Relaxed surfaces of La2NiTiO6 (P21/c)

Miller indices refer to the conventional cell with roughly a = 5.5 Å, b = 5.6 Å, c = 9.6 Å, beta = 125.3°. A slab's termination, or an adsorbate's site, needn't be the most stable one. Unless it was free, the lattice is the bulk crystal's, which may come from another functional.

A (010) slab with H added as an adsorbate (1 H, 16 La, 8 Ni, 48 O and 8 Ti atoms, net moment 1 μB), relaxed in r2SCAN+U with the first 24 atoms held:
81
Lattice="3.2104 9.0651 0 -9.6221 0 0 0 0 26.4798" pbc="T T F"
O -5.53 0.837 6.849
O -2.017 3.048 6.83
O 0.886 5.37 6.849
O -5.222 7.581 6.83
La -3.239 1.293 7.601
O -8.197 1.508 7.598
La -6.445 5.825 7.599
O -1.78 6.041 7.598
Ni -3.071 4.46 7.815
Ni -6.277 8.992 7.814
Ti -6.421 2.084 7.887
O -4.712 3.167 7.879
La -0.04 3.387 7.892
Ti -0.005 6.616 7.887
O 1.705 7.699 7.879
La -3.246 7.92 7.892
O -7.11 3.733 8.794
O -0.694 8.265 8.795
O -1.17 1.194 8.979
O -4.376 5.727 8.98
O -6.085 1.206 9.453
O -2.293 3.765 9.529
O 0.331 5.739 9.453
O -5.498 8.298 9.529
La -4.865 3.508 10.333
La 1.557 8.029 10.331
O 0.18 3.042 10.494
Ni 1.595 4.522 10.546
O -3.025 7.569 10.476
Ni -1.62 9.045 10.537
O -3.425 1.512 10.6
Ti -1.59 2.295 10.574
O -6.616 6.04 10.607
Ti -4.795 6.825 10.572
La -8.063 1.113 10.875
La -1.649 5.649 10.89
O -0.97 0.829 11.719
O -4.166 5.371 11.738
O -6.822 3.359 11.774
O -0.409 7.889 11.768
O -2.008 3.361 12.199
O 0.631 5.363 12.242
O -5.213 7.893 12.198
O -5.793 0.806 12.257
La -3.254 1.103 13.086
La -6.389 5.666 13.141
O -8.232 1.524 13.368
Ti -6.405 2.287 13.378
O -1.808 6.039 13.419
Ti 0.04 6.83 13.381
Ni 3.188 9.064 13.425
O -4.629 3.022 13.45
Ni -3.223 4.513 13.455
O 1.786 7.584 13.468
La -0.041 3.502 13.617
La -3.297 8.021 13.678
O -1.276 1.221 14.519
O -7.08 3.762 14.461
O -0.693 8.278 14.462
O -4.453 5.65 14.622
O -5.981 1.201 14.996
O 0.468 5.731 14.974
O -5.525 8.305 15.113
O -2.31 3.726 15.181
La -4.875 3.378 16.006
Ti -1.616 2.096 16.083
O 0.098 3.186 16.079
La 1.543 7.947 16.083
Ni -7.88 4.475 16.178
La -1.608 5.852 16.222
Ti -4.887 6.733 16.196
O -3.121 7.721 16.163
Ni -1.478 8.996 16.174
La -8.061 1.321 16.349
O -3.391 1.502 16.354
O -6.639 6.064 16.493
O -0.721 0.856 17.131
O -0.412 7.559 17.142
O -6.819 3.058 17.151
O -3.825 5.213 17.399
H -4.037 5.282 18.333

A (010) slab with H added as an adsorbate (1 H, 16 La, 8 Ni, 48 O and 8 Ti atoms, net moment 1 μB), relaxed in r2SCAN+U with the first 24 atoms held:
81
Lattice="3.2104 9.0651 0 -9.6221 0 0 0 0 26.4798" pbc="T T F"
O -5.53 0.837 6.849
O -2.017 3.048 6.83
O 0.886 5.37 6.849
O -5.222 7.581 6.83
La -3.239 1.293 7.601
O -8.197 1.508 7.598
La -6.445 5.825 7.599
O -1.78 6.041 7.598
Ni -3.071 4.46 7.815
Ni -6.277 8.992 7.814
Ti -6.421 2.084 7.887
O -4.712 3.167 7.879
La -0.04 3.387 7.892
Ti -0.005 6.616 7.887
O 1.705 7.699 7.879
La -3.246 7.92 7.892
O -7.11 3.733 8.794
O -0.694 8.265 8.795
O -1.17 1.194 8.979
O -4.376 5.727 8.98
O -6.085 1.206 9.453
O -2.293 3.765 9.529
O 0.331 5.739 9.453
O -5.498 8.298 9.529
La -4.862 3.499 10.333
La 1.547 8.033 10.334
O 0.184 3.037 10.483
Ni 1.588 4.512 10.536
O -3.029 7.573 10.496
Ni -1.616 9.048 10.536
O -3.412 1.505 10.584
Ti -1.586 2.293 10.563
O -6.627 6.04 10.594
Ti -4.794 6.826 10.566
La -8.061 1.113 10.895
La -1.642 5.645 10.898
O -0.957 0.834 11.723
O -4.171 5.363 11.727
O -6.823 3.356 11.78
O -0.421 7.873 11.771
O -5.795 0.828 12.245
O -2.001 3.36 12.207
O -5.223 7.9 12.201
O 0.62 5.333 12.259
La -3.213 1.101 13.088
La -6.454 5.652 13.079
O -8.228 1.517 13.419
Ti -6.377 2.3 13.403
Ni -3.218 4.505 13.45
O -1.826 6.033 13.41
Ti 0.019 6.814 13.411
O 1.778 7.558 13.448
Ni -0.044 0.005 13.458
O -4.616 3.034 13.481
La -0.053 3.474 13.647
La -3.266 8.029 13.611
O -7.057 3.775 14.458
O -4.489 5.732 14.528
O -0.684 8.287 14.461
O -1.4 1.093 14.578
O -5.938 1.203 15
O 0.435 5.727 14.988
O -2.353 3.691 15.227
O -5.513 8.269 15.166
La 1.575 7.996 16.047
O 0.2 3.214 16.107
La -4.873 3.439 16.087
Ti -4.833 6.633 16.08
O -3.131 7.711 16.08
Ti -1.474 2.207 16.224
Ni -7.855 4.486 16.159
Ni -1.533 8.944 16.152
La -1.635 5.852 16.346
La -8.013 1.279 16.37
O -6.595 6.062 16.372
O -3.503 1.395 16.772
O -3.936 5.392 17.13
O -0.643 0.817 17.192
O -6.793 3.052 17.159
O -0.427 7.592 17.162
H -3.304 1.068 17.658

A (010) slab with H added as an adsorbate (1 H, 16 La, 8 Ni, 48 O and 8 Ti atoms, net moment 1 μB), relaxed in r2SCAN+U with the first 24 atoms held:
81
Lattice="3.2104 9.0651 0 -9.6221 0 0 0 0 26.4798" pbc="T T F"
O -5.53 0.837 6.849
O -2.017 3.048 6.83
O 0.886 5.37 6.849
O -5.222 7.581 6.83
La -3.239 1.293 7.601
O -8.197 1.508 7.598
La -6.445 5.825 7.599
O -1.78 6.041 7.598
Ni -3.071 4.46 7.815
Ni -6.277 8.992 7.814
Ti -6.421 2.084 7.887
O -4.712 3.167 7.879
La -0.04 3.387 7.892
Ti -0.005 6.616 7.887
O 1.705 7.699 7.879
La -3.246 7.92 7.892
O -7.11 3.733 8.794
O -0.694 8.265 8.795
O -1.17 1.194 8.979
O -4.376 5.727 8.98
O -6.085 1.206 9.453
O -2.293 3.765 9.529
O 0.331 5.739 9.453
O -5.498 8.298 9.529
La -4.871 3.503 10.338
La 1.556 8.035 10.337
O 0.17 3.052 10.499
Ni 1.594 4.521 10.548
O -3.019 7.567 10.515
Ni -1.611 9.052 10.54
O -3.425 1.514 10.598
Ti -1.599 2.29 10.573
O -6.621 6.042 10.606
Ti -4.8 6.826 10.568
La -8.068 1.134 10.87
La -1.634 5.636 10.898
O -0.986 0.829 11.73
O -4.178 5.367 11.742
O -6.81 3.365 11.781
O -0.396 7.891 11.778
O -5.777 0.832 12.244
O -2.028 3.367 12.195
O -5.221 7.905 12.183
O 0.646 5.355 12.256
La -3.246 1.142 13.116
La -6.433 5.635 13.123
O -8.26 1.529 13.306
Ti -6.435 2.275 13.429
Ni -3.246 4.531 13.444
O -1.795 6.038 13.405
Ti 0.037 6.846 13.403
O -4.667 3.047 13.545
O 1.818 7.556 13.527
Ni -6.409 9.04 13.456
La -0.056 3.488 13.624
La -3.27 8.024 13.56
O -1.258 1.178 14.543
O -7.154 3.748 14.457
O -0.634 8.313 14.454
O -4.431 5.838 14.568
O -6.066 1.115 14.977
O 0.451 5.726 15
O -2.319 3.667 15.077
O -5.281 8.282 15.115
Ti -1.573 2.075 16.124
La -4.809 3.328 16.118
La 1.322 7.985 16.14
Ni -1.806 8.759 16.137
O 0.006 3.283 16.229
Ni -7.891 4.471 16.176
Ti -4.931 6.672 16.177
La -1.572 5.579 16.313
O -6.652 6.123 16.394
La -8.024 1.261 16.507
O -3.287 1.605 16.535
O -0.687 0.768 17.117
O -3.889 5.409 17.078
O -0.632 7.419 17.142
O -6.82 3.094 17.151
O -3.773 8.12 17.205
H -3.38 7.76 18.009

A (010) slab with H added as an adsorbate (1 H, 16 La, 8 Ni, 48 O and 8 Ti atoms, net moment 1 μB), relaxed in r2SCAN+U with the first 24 atoms held:
81
Lattice="3.2104 9.0651 0 -9.6221 0 0 0 0 26.4798" pbc="T T F"
O -5.53 0.837 6.849
O -2.017 3.048 6.83
O 0.886 5.37 6.849
O -5.222 7.581 6.83
La -3.239 1.293 7.601
O -8.197 1.508 7.598
La -6.445 5.825 7.599
O -1.78 6.041 7.598
Ni -3.071 4.46 7.815
Ni -6.277 8.992 7.814
Ti -6.421 2.084 7.887
O -4.712 3.167 7.879
La -0.04 3.387 7.892
Ti -0.005 6.616 7.887
O 1.705 7.699 7.879
La -3.246 7.92 7.892
O -7.11 3.733 8.794
O -0.694 8.265 8.795
O -1.17 1.194 8.979
O -4.376 5.727 8.98
O -6.085 1.206 9.453
O -2.293 3.765 9.529
O 0.331 5.739 9.453
O -5.498 8.298 9.529
La -4.873 3.497 10.336
La 1.558 8.039 10.319
O 0.186 3.024 10.487
Ni 1.584 4.514 10.524
O -3.028 7.564 10.484
Ni -1.618 9.036 10.541
O -3.413 1.498 10.592
Ti -1.579 2.291 10.564
O -6.632 6.052 10.581
Ti -4.801 6.829 10.566
La -8.022 1.124 10.947
La -1.646 5.649 10.878
O -0.964 0.822 11.734
O -6.84 3.395 11.75
O -4.18 5.361 11.726
O -0.395 7.863 11.773
O -1.996 3.36 12.197
O -5.217 7.889 12.216
O -5.74 0.741 12.281
O 0.627 5.34 12.269
La -3.249 1.08 13.059
La -6.477 5.59 13.066
Ti -6.416 2.27 13.416
Ni -3.224 4.51 13.406
O -1.833 6.03 13.385
Ti 0.006 6.815 13.41
Ni 3.164 9.015 13.441
O -8.285 1.475 13.518
O -4.571 3.011 13.46
O 1.768 7.543 13.51
La -0.075 3.495 13.641
La -3.262 8.006 13.652
O -0.708 8.275 14.47
O -1.288 1.189 14.557
O -7.102 3.767 14.559
O -4.533 5.686 14.551
O 0.393 5.712 15.015
O -5.98 1.151 15.172
O -2.347 3.705 15.201
O -5.566 8.223 15.215
La -4.795 3.33 15.909
Ti -1.628 2.068 16.118
O 0.076 3.175 16.13
Ti -4.861 6.559 16.124
O -3.169 7.629 16.133
La 1.518 7.918 16.101
La -8.133 1.222 16.194
Ni -7.961 4.526 16.162
Ni -1.503 8.96 16.198
O -3.381 1.48 16.427
La -1.676 5.798 16.393
O -6.657 6.057 16.48
O -0.72 0.82 17.143
O -3.99 5.28 17.135
O -0.457 7.544 17.184
O -6.898 3.163 17.353
H -6.827 3.499 18.25

A (010) slab with H added as an adsorbate (1 H, 16 La, 8 Ni, 48 O and 8 Ti atoms, net moment 1 μB), relaxed in r2SCAN+U with the first 24 atoms held:
81
Lattice="3.2104 9.0651 0 -9.6221 0 0 0 0 26.4798" pbc="T T F"
O -5.53 0.837 6.849
O -2.017 3.048 6.83
O 0.886 5.37 6.849
O -5.222 7.581 6.83
La -3.239 1.293 7.601
O -8.197 1.508 7.598
La -6.445 5.825 7.599
O -1.78 6.041 7.598
Ni -3.071 4.46 7.815
Ni -6.277 8.992 7.814
Ti -6.421 2.084 7.887
O -4.712 3.167 7.879
La -0.04 3.387 7.892
Ti -0.005 6.616 7.887
O 1.705 7.699 7.879
La -3.246 7.92 7.892
O -7.11 3.733 8.794
O -0.694 8.265 8.795
O -1.17 1.194 8.979
O -4.376 5.727 8.98
O -6.085 1.206 9.453
O -2.293 3.765 9.529
O 0.331 5.739 9.453
O -5.498 8.298 9.529
La -4.862 3.504 10.333
La 1.548 8.032 10.33
O 0.188 3.029 10.488
Ni 1.589 4.515 10.541
O -3.028 7.577 10.475
Ni -1.618 9.048 10.535
O -3.417 1.507 10.6
Ti -1.585 2.296 10.57
O -6.624 6.045 10.599
Ti -4.791 6.83 10.573
La -8.053 1.107 10.902
La -1.642 5.656 10.886
O -0.959 0.831 11.723
O -4.179 5.357 11.724
O -0.415 7.878 11.744
O -6.82 3.368 11.799
O -2.004 3.363 12.203
O 0.636 5.341 12.239
O -5.197 7.9 12.207
O -5.78 0.823 12.279
La -3.245 1.071 13.086
La -6.464 5.676 13.092
O -8.221 1.518 13.422
Ti -6.396 2.311 13.423
Ni -3.22 4.528 13.418
O -1.843 6.049 13.371
Ti 0.005 6.834 13.403
Ni 3.177 9.052 13.431
O -4.594 3.023 13.5
O 1.767 7.582 13.45
La -0.058 3.51 13.638
La -3.243 8.048 13.693
O -0.688 8.253 14.425
O -1.284 1.223 14.528
O -7.041 3.786 14.503
O -4.498 5.729 14.55
O -5.993 1.261 15.025
O 0.408 5.713 14.982
O -5.562 8.272 15.132
O -2.297 3.745 15.217
La -4.691 3.35 15.997
Ti -1.552 2.103 16.114
O 0.18 3.124 16.074
Ni -7.931 4.538 16.125
Ti -4.886 6.604 16.12
La 1.44 7.98 16.117
O -3.284 7.761 16.188
La -8.053 1.153 16.288
La -1.696 5.95 16.347
Ni -4.805 0.037 16.391
O -6.683 6.117 16.422
O -3.295 1.547 16.478
O -0.647 0.818 17.122
O -4.011 5.337 17.139
O -6.852 3.213 17.32
O -0.417 7.481 17.257
H -6.802 3.543 18.222

A (010) slab with H added as an adsorbate (1 H, 16 La, 8 Ni, 48 O and 8 Ti atoms, net moment 1 μB), relaxed in r2SCAN+U with the first 24 atoms held:
81
Lattice="3.2104 9.0651 0 -9.6221 0 0 0 0 26.4798" pbc="T T F"
O -5.53 0.837 6.849
O -2.017 3.048 6.83
O 0.886 5.37 6.849
O -5.222 7.581 6.83
La -3.239 1.293 7.601
O -8.197 1.508 7.598
La -6.445 5.825 7.599
O -1.78 6.041 7.598
Ni -3.071 4.46 7.815
Ni -6.277 8.992 7.814
Ti -6.421 2.084 7.887
O -4.712 3.167 7.879
La -0.04 3.387 7.892
Ti -0.005 6.616 7.887
O 1.705 7.699 7.879
La -3.246 7.92 7.892
O -7.11 3.733 8.794
O -0.694 8.265 8.795
O -1.17 1.194 8.979
O -4.376 5.727 8.98
O -6.085 1.206 9.453
O -2.293 3.765 9.529
O 0.331 5.739 9.453
O -5.498 8.298 9.529
La -4.87 3.508 10.335
La 1.557 8.024 10.333
O 0.188 3.032 10.493
O -3.028 7.579 10.477
Ni -1.62 9.048 10.542
O -3.426 1.514 10.601
Ti -1.586 2.297 10.567
Ni 1.593 4.516 10.551
O -6.617 6.031 10.598
Ti -4.797 6.825 10.568
La -8.055 1.101 10.902
La -1.642 5.662 10.876
O -0.964 0.827 11.721
O -4.165 5.364 11.718
O -6.831 3.355 11.813
O -0.399 7.895 11.763
O -2.005 3.358 12.198
O 0.64 5.359 12.248
O -5.224 7.897 12.186
O -5.797 0.814 12.288
La -3.242 1.094 13.076
La -6.413 5.665 13.133
O -1.806 6.038 13.346
O -8.231 1.519 13.449
Ti -6.388 2.281 13.415
Ni -3.219 4.543 13.417
Ti 0.017 6.826 13.4
Ni 3.175 9.045 13.415
O -4.611 3.032 13.469
O 1.773 7.573 13.475
La -0.064 3.521 13.63
La -3.302 7.952 13.697
O -1.268 1.223 14.522
O -7.029 3.755 14.537
O -4.473 5.749 14.535
O -0.685 8.293 14.45
O -5.973 1.221 15.048
O 0.425 5.711 14.984
O -5.563 8.261 15.106
O -2.299 3.741 15.177
La -4.728 3.479 15.961
Ti -1.601 2.093 16.09
O 0.129 3.149 16.096
Ni -7.934 4.5 16.145
O -3.074 7.706 16.108
La 1.545 7.923 16.087
La -8.116 1.147 16.203
Ni -1.467 9.008 16.167
Ti -4.877 6.62 16.301
O -3.373 1.539 16.374
La -1.664 5.852 16.418
O -6.68 6.039 16.515
O -0.715 0.83 17.117
O -3.865 5.28 17.216
O -0.412 7.601 17.173
O -6.854 3.134 17.322
H -6.823 3.451 18.229

A (010) slab with H added as an adsorbate (1 H, 16 La, 8 Ni, 48 O and 8 Ti atoms, net moment 1 μB), relaxed in r2SCAN+U with the first 24 atoms held:
81
Lattice="3.2104 9.0651 0 -9.6221 0 0 0 0 26.4798" pbc="T T F"
O -5.53 0.837 6.849
O -2.017 3.048 6.83
O 0.886 5.37 6.849
O -5.222 7.581 6.83
La -3.239 1.293 7.601
O -8.197 1.508 7.598
La -6.445 5.825 7.599
O -1.78 6.041 7.598
Ni -3.071 4.46 7.815
Ni -6.277 8.992 7.814
Ti -6.421 2.084 7.887
O -4.712 3.167 7.879
La -0.04 3.387 7.892
Ti -0.005 6.616 7.887
O 1.705 7.699 7.879
La -3.246 7.92 7.892
O -7.11 3.733 8.794
O -0.694 8.265 8.795
O -1.17 1.194 8.979
O -4.376 5.727 8.98
O -6.085 1.206 9.453
O -2.293 3.765 9.529
O 0.331 5.739 9.453
O -5.498 8.298 9.529
La -4.866 3.503 10.331
La 1.552 8.036 10.326
O 0.188 3.035 10.477
Ni 1.589 4.516 10.539
O -3.032 7.574 10.488
Ni -1.619 9.05 10.54
O -3.417 1.515 10.593
Ti -1.579 2.301 10.57
O -6.626 6.039 10.598
Ti -4.799 6.824 10.574
La -8.057 1.108 10.901
La -1.641 5.658 10.879
O -0.96 0.825 11.722
O -4.181 5.359 11.726
O -6.831 3.349 11.781
O -0.399 7.899 11.76
O -1.99 3.366 12.203
O -5.223 7.894 12.209
O -5.79 0.807 12.261
O 0.649 5.365 12.261
La -3.236 1.105 13.069
La -6.476 5.645 13.105
O -1.827 6.048 13.335
O -8.243 1.524 13.445
Ti -6.402 2.309 13.41
Ni -3.222 4.526 13.418
Ti -0.002 6.844 13.416
Ni 3.182 9.049 13.439
O -4.605 3.02 13.467
O 1.775 7.58 13.516
La -3.252 8.017 13.648
La -0.063 3.552 13.682
O -0.724 8.319 14.431
O -1.276 1.223 14.53
O -7.014 3.735 14.479
O -4.507 5.721 14.542
O -5.99 1.219 15.049
O 0.368 5.76 14.98
O -2.35 3.745 15.184
O -5.494 8.281 15.183
La -4.8 3.433 15.981
Ti -1.637 2.083 16.1
O 0.028 3.176 16.129
Ti -4.794 6.619 16.124
O -3.095 7.672 16.11
La 1.566 7.882 16.119
La -8.138 1.303 16.21
Ni -1.488 9.009 16.165
Ni 1.6 4.603 16.311
O -3.418 1.546 16.403
La -1.585 5.802 16.472
O -6.549 6.101 16.477
O -0.724 0.821 17.114
O -3.912 5.333 17.14
O -0.435 7.621 17.161
O -6.812 3.031 17.422
H -6.822 3.347 18.329

A (010) slab (16 La, 8 Ni, 48 O and 8 Ti atoms), relaxed in r2SCAN+U with the first 24 atoms held:
80
Lattice="3.2104 9.0651 0 -9.6221 0 0 0 0 26.4798" pbc="T T F"
O -5.53 0.837 6.849
O -2.017 3.048 6.83
O 0.886 5.37 6.849
O -5.222 7.581 6.83
La -3.239 1.293 7.601
O -8.197 1.508 7.598
La -6.445 5.825 7.599
O -1.78 6.041 7.598
Ni -3.071 4.46 7.815
Ni -6.277 8.992 7.814
Ti -6.421 2.084 7.887
O -4.712 3.167 7.879
La -0.04 3.387 7.892
Ti -0.005 6.616 7.887
O 1.705 7.699 7.879
La -3.246 7.92 7.892
O -7.11 3.733 8.794
O -0.694 8.265 8.795
O -1.17 1.194 8.979
O -4.376 5.727 8.98
O -6.085 1.206 9.453
O -2.293 3.765 9.529
O 0.331 5.739 9.453
O -5.498 8.298 9.529
La -4.864 3.503 10.332
La 1.55 8.035 10.333
O 0.181 3.041 10.488
Ni 1.59 4.516 10.537
O -3.027 7.574 10.489
Ni -1.615 9.049 10.537
O -3.418 1.508 10.595
Ti -1.587 2.294 10.57
O -6.623 6.04 10.595
Ti -4.793 6.826 10.57
La -8.061 1.115 10.89
La -1.644 5.651 10.89
O -0.963 0.828 11.723
O -4.17 5.36 11.724
O -6.822 3.356 11.776
O -0.407 7.888 11.773
O -2.011 3.357 12.204
O -5.218 7.89 12.204
O -5.775 0.826 12.254
O 0.642 5.359 12.254
La -3.25 1.117 13.089
La -6.456 5.653 13.089
O -8.228 1.508 13.385
Ti -6.398 2.297 13.404
Ni -3.221 4.515 13.441
O -1.812 6.04 13.381
Ti 0.017 6.826 13.408
Ni 3.195 9.049 13.44
O -4.63 3.04 13.488
O 1.786 7.574 13.488
La -0.058 3.504 13.647
La -3.26 8.036 13.645
O -0.685 8.296 14.449
O -1.273 1.207 14.525
O -7.101 3.762 14.452
O -4.481 5.736 14.526
O -5.978 1.189 14.997
O 0.438 5.725 14.997
O -2.299 3.733 15.181
O -5.504 8.263 15.182
Ti -1.61 2.082 16.093
O 0.098 3.169 16.102
La -4.851 3.388 16.086
Ti -4.814 6.616 16.091
O -3.104 7.694 16.097
La 1.565 7.92 16.086
Ni -7.88 4.46 16.164
Ni -1.466 8.992 16.163
La -8.049 1.296 16.367
O -3.384 1.508 16.378
La -1.633 5.822 16.382
O -6.591 6.043 16.382
O -0.718 0.836 17.128
O -6.825 3.046 17.147
O -3.924 5.369 17.131
O -0.411 7.579 17.149
